Relaxed crystal structures

Mg2TeSe (Pmmn), relaxed in r2SCAN+rVV10:
{"group": "Pmmn", "origin": 2, "cell": {"a": 4.009, "b": 6.6, "c": 6.98}, "sites": [["Mg", "4e", 0.25, 0.0041, 0.7312], ["Te", "2a", 0.25, 0.25, 0.0874], ["Se", "2b", 0.25, 0.75, 0.4219]]}

Mg3Se2S (P-3m1), relaxed in r2SCAN+rVV10:
{"group": "P-3m1", "cell": {"a": 3.793, "c": 9.277}, "sites": [["S", "1a", 0, 0, 0], ["Mg", "2d", "1/3", "2/3", 0.1583], ["Se", "2d", "1/3", "2/3", 0.6707], ["Mg", "1b", 0, 0, 0.5]]}

Mg4Se3S (Cmmm), relaxed in r2SCAN+rVV10:
{"group": "Cmmm", "cell": {"a": 10.765, "b": 7.615, "c": 3.807}, "sites": [["S", "2a", 0, 0, 0], ["Se", "2b", 0.5, 0, 0], ["Se", "4f", 0.25, 0.25, 0.5], ["Mg", "4g", 0.2466, 0, 0], ["Mg", "4j", 0, 0.2438, 0.5]]}
